Relaxed point defects in MnCa5O6 (C2/m)

Each is one defect in a periodic cell, named by the atoms that it adds and removes. Nearby atoms may have rearranged, and its site needn't be the most stable one. Unless it was free, the lattice is the bulk crystal's, which may come from another functional.

One O vacancy (Ca30Mn6O35), relaxed in r2SCAN+U:
71
Lattice="8.7017 5.0262 0.0037 8.7017 -5.0262 0.0037 15.4647 0 -10.925" pbc="T T T"
Mn 24.172 -5.013 -10.915
Mn 27.064 -0.006 -10.917
Ca 24.17 1.684 -10.918
Ca 21.269 3.354 -10.919
O 22.209 -1.642 -9.572
O 28.007 -1.647 -9.568
O 19.378 -0.004 -9.584
O 25.174 -0.009 -9.581
O 22.212 1.637 -9.573
O 28.014 1.639 -9.565
O 22.236 5.016 -9.562
O 25.128 3.345 -9.547
Ca 14.499 -1.658 -8.194
Ca 20.3 -1.658 -8.192
Ca 17.415 -0.042 -8.166
Ca 23.202 -0.006 -8.192
Ca 14.455 1.641 -8.169
Ca 20.294 1.655 -8.193
Ca 26.102 1.654 -8.185
Ca 20.296 5.024 -8.187
Ca 26.123 -1.611 -8.144
O 12.583 -1.643 -6.808
O 18.388 -1.649 -6.803
O 24.182 -1.648 -6.811
O 9.629 0.005 -6.788
O 15.423 -0.007 -6.795
O 21.222 -0.001 -6.796
O 12.576 1.643 -6.808
O 18.385 1.642 -6.81
O 24.188 1.635 -6.802
Ca 13.533 -3.348 -5.465
Ca 10.638 -1.682 -5.452
Ca 16.432 -1.681 -5.452
Ca 10.634 1.68 -5.455
Ca 16.434 1.677 -5.464
Ca 13.532 3.35 -5.461
Mn 7.726 0.009 -5.448
Mn 13.531 -0.006 -5.45
Mn 19.341 0.001 -5.448
O 14.547 -5.02 -4.127
O 8.681 -1.636 -4.116
O 14.482 -1.641 -4.107
O 20.286 -1.641 -4.108
O 11.645 0.001 -4.119
O 17.445 -0.001 -4.122
O 8.68 1.644 -4.107
O 14.476 1.641 -4.115
O 20.285 1.642 -4.108
Ca 6.762 -1.653 -2.743
Ca 12.571 -1.653 -2.73
Ca 18.374 -1.652 -2.725
Ca 9.67 0.004 -2.733
Ca 15.469 0.007 -2.728
Ca 21.277 -0.002 -2.734
Ca 6.77 1.664 -2.728
Ca 12.569 1.658 -2.723
Ca 18.368 1.655 -2.721
O 4.855 -1.639 -1.351
O 10.654 -1.641 -1.352
O 19.327 -0.007 -1.364
O 4.861 1.646 -1.357
O 16.432 1.666 -1.38
O 16.465 -1.623 -1.333
O 7.691 0.009 -1.344
O 13.493 -0.002 -1.335
O 10.653 1.64 -1.349
Ca 5.803 -3.35 0.001
Ca 11.637 -3.357 -0.029
Ca 8.675 -1.652 -0.032
Mn 5.801 -0.002 0.003
Ca 11.599 3.349 0.004
